Relaxed structures: Pm-3m ScAl3(111) on Fddd TiGe2(010)

3 cells of ScAl3(111) on 4 of TiGe2(010), with [11-2] along [100]; the film is strained by +1.0% and +0.4% in the plane and −0.1% along its normal. The learned potential PET-MAD placed the film on the substrate, for up to three pairs of terminations. DFT then relaxed up to 6 Å on each side of the interface, with the rest of the substrate held and the rest of the film rigid, and the same atoms of each slab alone.

The strained slab of Pm-3m ScAl3(111) alone (45 Al and 15 Sc atoms), relaxed in r2SCAN+rVV10:
60
Lattice="10.0313 0 0 5.0156 8.7395 0 0 0 23.04" pbc="T T F"
Al 2.549 0.05 6.698
Al 10.11 1.482 6.703
Al 2.548 2.912 6.707
Al 7.564 2.963 6.697
Al 5.094 4.395 6.703
Al 7.563 5.825 6.707
Al 12.58 5.876 6.698
Al 10.11 7.308 6.703
Al 12.579 8.739 6.707
Sc 5.07 1.482 6.848
Sc 10.085 4.395 6.848
Sc 5.07 7.309 6.848
Al 0.902 0.043 9.143
Al 5.914 0.005 9.138
Al 3.374 1.477 9.144
Al 10.93 2.919 9.138
Al 5.918 2.956 9.143
Al 8.39 4.391 9.144
Al 5.914 5.832 9.138
Al 10.934 5.869 9.143
Al 13.405 7.304 9.144
Sc 8.412 1.48 9.191
Sc 3.397 4.393 9.191
Sc 8.412 7.306 9.191
Al 4.23 0.021 11.52
Al 9.247 0.024 11.523
Sc 1.724 1.478 11.52
Al 6.74 1.479 11.517
Al 4.231 2.938 11.523
Al 9.246 2.934 11.52
Sc 6.74 4.391 11.52
Al 11.755 4.392 11.517
Al 4.23 5.847 11.52
Al 9.247 5.851 11.523
Al 6.74 7.305 11.517
Sc 11.756 7.305 11.52
Sc 5.063 1.476 13.832
Sc 10.079 4.389 13.832
Sc 5.063 7.302 13.832
Al 2.55 0.034 13.894
Al 7.564 0.011 13.894
Al 10.09 1.476 13.893
Al 2.549 2.924 13.894
Al 7.565 2.947 13.894
Al 5.074 4.389 13.893
Al 7.564 5.837 13.894
Al 12.581 5.86 13.894
Al 10.09 7.302 13.893
Sc 8.398 1.479 16.206
Sc 3.382 4.392 16.206
Sc 8.398 7.305 16.206
Al 0.891 0.049 16.281
Al 3.365 1.48 16.281
Al 10.924 2.908 16.284
Al 5.906 2.962 16.281
Al 8.381 4.393 16.281
Al 5.908 5.821 16.284
Al 10.922 5.875 16.281
Al 13.397 7.306 16.281
Al 10.924 8.734 16.284
